Relaxed surfaces of GaFe2Co (F-43m)

Miller indices refer to the conventional cell with roughly a = 5.8 Å. A slab's termination, or an adsorbate's site, needn't be the most stable one. Unless it was free, the lattice is the bulk crystal's, which may come from another functional.

A (311) slab (6 Co, 12 Fe and 6 Ga atoms, net moment 40.5 μB), relaxed in r2SCAN with the first 10 atoms held:
24
Lattice="4.0504 0 0 -2.0252 6.7169 0 0 0 24.0709" pbc="T T F"
Ga 0 3.664 10.092
Fe 0 1.221 10.524
Fe 2.025 5.496 10.956
Co 2.025 3.053 11.388
Ga 2.025 0.611 11.82
Fe 0 4.885 12.251
Fe 0 2.443 12.683
Co 0 0 13.115
Ga 2.025 4.274 13.547
Fe 2.025 1.832 13.978
Fe 2.025 2.938 6.867
Fe 0 4.905 7.604
Co 0 2.519 7.993
Ga 0 0.075 8.274
Fe 2.025 4.319 8.729
Fe 2.025 1.761 9.22
Co 0 6.092 9.662
Fe 0 6.099 14.329
Co 0 3.681 14.822
Ga 0 1.345 15.382
Fe 2.025 5.622 15.785
Fe 2.025 3.092 16.033
Co 2.025 0.515 16.377
Ga 0 4.824 16.902

A (210) slab (18 Co, 36 Fe and 18 Ga atoms, net moment 122.8 μB), relaxed in r2SCAN:
72
Lattice="5.7282 0 0 0 12.8086 0 0 0 25.6677" pbc="T T F"
Fe 4.427 2.249 7.103
Co 1.408 2.082 7.235
Ga 5.71 0.078 7.596
Ga 2.861 6.312 7.723
Fe 2.873 0.112 7.839
Fe 5.698 6.314 7.777
Fe 1.404 4.338 8.136
Co 4.316 4.408 8.277
Fe 4.338 10.932 8.306
Co 1.419 11.022 8.481
Ga 0.026 8.943 8.819
Fe 2.84 8.999 8.988
Fe 5.722 2.543 9.11
Ga 2.878 2.561 9.093
Co 1.401 7.027 9.531
Fe 4.305 7.042 9.541
Fe 1.416 0.606 9.66
Co 4.302 0.645 9.677
Ga 0.011 5.097 10.211
Fe 2.843 5.098 10.23
Fe 5.676 11.55 10.349
Ga 2.903 11.551 10.361
Fe 1.421 9.624 10.835
Co 1.427 3.21 10.947
Co 4.298 9.591 10.868
Fe 4.297 3.222 10.953
Ga 2.843 7.673 11.462
Fe 5.725 7.683 11.48
Fe 2.864 1.288 11.608
Ga 5.724 1.289 11.613
Fe 1.428 5.756 12.134
Co 4.291 5.756 12.122
Co 1.434 12.189 12.263
Fe 4.294 12.187 12.287
Ga 2.857 3.843 12.834
Fe 5.725 3.843 12.834
Ga 0.019 10.247 12.834
Fe 2.863 10.247 12.834
Co 1.434 8.304 13.405
Fe 4.294 8.307 13.381
Fe 1.428 1.929 13.534
Co 4.291 1.929 13.546
Fe 2.864 6.397 14.06
Ga 5.724 6.396 14.055
Ga 2.843 0.012 14.205
Fe 5.725 0.002 14.187
Co 1.427 4.475 14.721
Fe 4.297 4.463 14.714
Fe 1.421 10.87 14.833
Co 4.298 10.902 14.8
Ga 2.903 8.943 15.307
Fe 5.676 8.944 15.319
Fe 2.843 2.587 15.438
Ga 0.011 2.588 15.457
Co 4.302 7.04 15.99
Fe 1.416 7.079 16.008
Fe 4.305 0.643 16.127
Co 1.401 0.658 16.137
Ga 2.878 5.124 16.575
Fe 5.722 5.142 16.558
Fe 2.84 11.495 16.679
Ga 0.026 11.551 16.849
Co 1.419 9.472 17.187
Co 4.316 3.277 17.391
Fe 4.338 9.562 17.362
Fe 1.404 3.347 17.531
Fe 2.873 7.573 17.829
Ga 2.861 1.373 17.944
Fe 5.698 1.371 17.891
Ga 5.71 7.607 18.072
Co 1.408 5.603 18.433
Fe 4.427 5.436 18.565
